Relaxed point defects in Ag2HgSiSeS3 (Cm)

Each is one defect in a periodic cell, named by the atoms that it adds and removes. Nearby atoms may have rearranged, and its site needn't be the most stable one. Unless it was free, the lattice is the bulk crystal's, which may come from another functional.

Pb in place of one Se atom (Ag12Hg6PbS18Se5Si6, charge -2, atomic moments summing to 1.2 μB), loosely relaxed in r2SCAN:
48
Lattice="8.0007 -3.9468 -5.8013 -8.0823 3.9468 -5.8618 8.0415 7.8936 0.0302" pbc="T T T"
S 5.939 6.228 -10.255
S 1.968 2.266 -10.161
Si 1.84 3.962 -8.922
Hg 5.687 4.142 -8.782
Si 5.818 7.87 -8.849
Hg -2.358 3.717 -8.704
Hg 1.468 0.197 -8.298
S 4.225 0.103 -7.755
S 3.948 7.928 -7.751
S 0.117 3.945 -7.653
S 8.109 4.018 -7.628
Se 7.654 -0.001 -7.313
Se 3.527 4.036 -7.328
Se 11.588 3.967 -7.316
Se -0.506 7.96 -7.331
Se -4.496 3.818 -7.225
Pb 7.255 7.765 -6.62
Ag 4.227 -1.681 -6.023
Ag 8.133 -2.338 -5.857
Ag 4.223 1.789 -5.92
Ag 12.073 1.77 -5.922
Ag 8.032 2.226 -5.855
Ag 0.11 5.77 -5.918
Ag 0.472 2.318 -5.808
Ag -3.92 5.978 -5.752
Ag 4.08 6.359 -5.786
Ag 0.157 10.299 -5.793
Ag 4.178 9.388 -5.644
Ag 8.352 5.305 -5.488
S -1.809 2.625 -4.536
S 6.041 -2.272 -4.356
S 6.015 5.259 -4.433
S 10.04 1.724 -4.336
S -1.889 5.917 -4.287
S 2.008 6.175 -4.284
S 10.278 6.235 -4.271
S 2.031 9.619 -4.281
S 2.257 1.725 -4.199
S 6.077 1.963 -4.187
Hg 5.545 7.917 -3.513
Si -2.018 4.139 -3.097
Si 1.936 -0.007 -2.976
Si 5.887 3.73 -3.004
Si 1.876 7.932 -3.032
Hg 9.701 3.925 -2.945
Hg 1.847 3.986 -2.88
S 0.085 -0.021 -1.972
S 4.186 3.79 -1.729

Pb in place of one Se atom (Ag12Hg6PbS18Se5Si6), relaxed in r2SCAN:
48
Lattice="8.0007 -3.9468 -5.8013 -8.0823 3.9468 -5.8618 8.0415 7.8936 0.0302" pbc="T T T"
S 2.049 2.208 -10.208
S 5.912 6.202 -10.234
Si 1.84 3.875 -8.939
Hg 5.674 3.996 -8.905
Si 5.852 7.879 -8.86
Hg 1.737 7.797 -8.659
Hg 1.589 -0.023 -8.593
S 4.208 0.078 -7.678
S 0.062 3.721 -7.717
S 8.129 4.182 -7.696
S 4.054 7.877 -7.646
Se 11.61 3.945 -7.375
Se 3.542 3.961 -7.381
Se 7.679 -0.005 -7.302
Se -4.437 3.949 -7.347
Se -0.483 7.911 -7.313
Pb 7.556 7.886 -6.745
Ag 4.049 -1.715 -5.965
Ag 8.045 2.325 -5.997
Ag 0.082 5.58 -6.036
Ag 4.176 1.789 -5.87
Ag 4.197 9.625 -5.866
Ag 11.964 1.78 -5.805
Ag -3.844 6.084 -5.794
Ag 4.043 6.157 -5.825
Ag 0.081 10.129 -5.762
Ag 8.115 -2.218 -5.743
Ag 0.245 2.602 -5.533
Ag 8.219 5.273 -5.473
S 5.965 -2.274 -4.392
S 2.112 9.625 -4.403
S 2.166 1.723 -4.254
S 9.921 1.686 -4.3
S 6.095 2.218 -4.289
S -1.953 2.287 -4.315
S 5.996 5.616 -4.287
S -1.854 5.693 -4.327
S 1.952 6.203 -4.349
S 10.162 6.174 -4.223
Hg 5.716 -0.074 -3.077
Si 1.906 7.965 -3.122
Si 1.924 0 -3.006
Si 5.9 3.906 -2.993
Si -2.049 4.007 -3.019
Hg 1.87 4.037 -2.893
Hg 5.863 7.918 -2.916
S 0.169 0.002 -1.799
S 4.188 3.898 -1.743

Pb in place of one Se atom (Ag12Hg6PbS18Se5Si6, charge +2), relaxed in r2SCAN:
48
Lattice="8.0007 -3.9468 -5.8013 -8.0823 3.9468 -5.8618 8.0415 7.8936 0.0302" pbc="T T T"
S 5.945 6.146 -10.305
S 2.064 2.221 -10.165
Si 6.215 7.895 -9.159
Hg 0.841 0.076 -9.121
Si 1.853 3.882 -8.869
Hg 5.689 3.897 -8.869
Si 5.825 0.043 -8.806
S 4.014 0.101 -7.769
S 0.089 3.718 -7.65
S 8.102 4.189 -7.679
Se -4.398 3.819 -7.379
Se 7.611 0.026 -7.327
Se 3.575 4.049 -7.348
Se 11.573 3.956 -7.313
Se -0.544 7.908 -7.261
S 5.472 7.855 -7.176
Pb 0.044 0.028 -6.337
Ag 3.963 -1.62 -6.007
Ag 7.999 2.293 -5.996
Ag 0.046 5.618 -6.005
Ag 3.977 9.481 -5.96
Ag 11.99 1.744 -5.889
Ag 4.207 1.768 -5.947
Ag 3.914 6.239 -5.881
Ag 8.188 -2.127 -5.833
Ag -3.865 5.941 -5.848
Ag 0.176 10.088 -5.822
Ag 8.078 5.173 -5.43
Ag 0.174 2.763 -5.331
S 5.97 -2.206 -4.487
S 1.929 6.266 -4.36
S 2.167 1.634 -4.284
S 9.985 1.657 -4.327
S -2.063 2.278 -4.318
S 6.07 2.251 -4.301
S -1.906 5.662 -4.338
S 2.126 9.695 -4.314
S 5.912 5.659 -4.238
S 10.151 6.058 -4.191
Si 1.889 7.988 -3.076
Si 1.928 -0.057 -2.987
Hg 5.809 0.015 -3.032
Hg 9.511 3.735 -3.049
Si 5.847 3.929 -2.979
Hg 1.829 4.096 -2.895
Hg 5.818 7.984 -2.831
S 0.173 -0.005 -1.791
S 4.125 3.82 -1.74

Pb in place of one Se atom (Ag12Hg6PbS18Se5Si6, charge -1, atomic moments summing to 0.5 μB), loosely relaxed in r2SCAN:
48
Lattice="8.0007 -3.9468 -5.8013 -8.0823 3.9468 -5.8618 8.0415 7.8936 0.0302" pbc="T T T"
S 5.906 6.207 -10.261
S 2.034 2.253 -10.194
Si 1.858 3.941 -8.956
Hg 5.742 4.037 -8.856
Si 5.833 7.883 -8.879
Hg 1.505 0.005 -8.502
S 4.173 0.102 -7.687
S 0.105 3.877 -7.72
S 8.176 4.037 -7.712
S 3.999 7.884 -7.71
Se 11.645 3.946 -7.403
Se 3.566 3.99 -7.395
Se 7.649 -0.008 -7.279
Se -4.416 3.924 -7.323
Se -0.524 7.921 -7.278
Pb 7.368 7.856 -6.742
Ag 4.026 -1.703 -5.989
Ag 4.149 1.799 -5.867
Ag 11.988 1.792 -5.854
Ag 8.009 2.297 -5.915
Ag 0.105 5.623 -5.942
Ag 4.136 6.198 -5.854
Ag -3.861 6.075 -5.773
Ag 4.212 9.553 -5.847
Ag 8.122 -2.23 -5.733
Ag 0.269 2.458 -5.683
Ag 0.105 10.148 -5.738
Ag 8.251 5.369 -5.585
S 5.946 -2.271 -4.423
S 2.038 6.147 -4.365
S 2.119 9.587 -4.392
S 9.966 1.739 -4.326
S 6.057 2.201 -4.255
S -1.926 2.319 -4.318
S 6.029 5.588 -4.267
S -1.872 5.705 -4.306
S 2.16 1.728 -4.235
S 10.173 6.172 -4.21
Si 1.932 7.908 -3.145
Hg 5.777 -0.125 -3.01
Si 1.952 -0.003 -2.999
Si 5.873 3.897 -2.97
Si -2.069 4.012 -3.007
Hg 5.892 7.929 -2.977
Hg 1.819 4.009 -2.893
Hg 9.738 3.873 -2.804
S 0.192 -0.003 -1.796
S 4.152 3.873 -1.735

Pb in place of one Se atom (Ag12Hg6PbS18Se5Si6, charge +1, atomic moments summing to 0.6 μB), loosely relaxed in r2SCAN:
48
Lattice="8.0007 -3.9468 -5.8013 -8.0823 3.9468 -5.8618 8.0415 7.8936 0.0302" pbc="T T T"
S 2.007 2.211 -10.207
S 5.88 6.194 -10.219
Si 1.822 3.878 -8.896
Hg 5.658 3.971 -8.898
Si 5.774 7.872 -8.875
Hg 2.061 -0.007 -8.773
Hg 1.757 7.795 -8.68
S 0.041 3.682 -7.697
S 8.104 4.236 -7.685
S 4.061 7.883 -7.594
S 4.341 0.043 -7.546
Se 11.593 3.931 -7.353
Se 3.534 3.958 -7.364
Se 7.751 0.044 -7.328
Se -4.452 3.963 -7.341
Se -0.457 7.882 -7.32
Pb 7.822 7.864 -7.093
Ag 8.004 2.38 -5.998
Ag 0.013 5.54 -6.028
Ag 4.02 -1.802 -5.885
Ag 8.071 -2.141 -5.799
Ag 4.151 1.843 -5.817
Ag 11.915 1.751 -5.776
Ag -3.871 6.104 -5.798
Ag 3.997 6.142 -5.786
Ag 4.161 9.672 -5.846
Ag 0.012 10.076 -5.798
Ag 0.187 2.484 -5.567
Ag 8.164 5.377 -5.498
S 5.985 -2.262 -4.351
S 1.898 6.24 -4.351
S 2.06 9.63 -4.403
S 2.124 1.709 -4.258
S 9.883 1.66 -4.284
S -1.972 2.244 -4.296
S 6.103 2.235 -4.284
S 5.978 5.647 -4.281
S -1.893 5.673 -4.322
S 10.12 6.17 -4.206
Hg 5.7 -0.033 -3.066
Si 1.886 7.966 -3.09
Si 1.9 0.001 -2.988
Si 5.921 3.93 -2.994
Si -1.988 3.977 -3.021
Hg 1.936 4.039 -2.937
Hg 5.861 7.893 -2.866
S 0.157 0.005 -1.768
S 4.209 3.913 -1.742
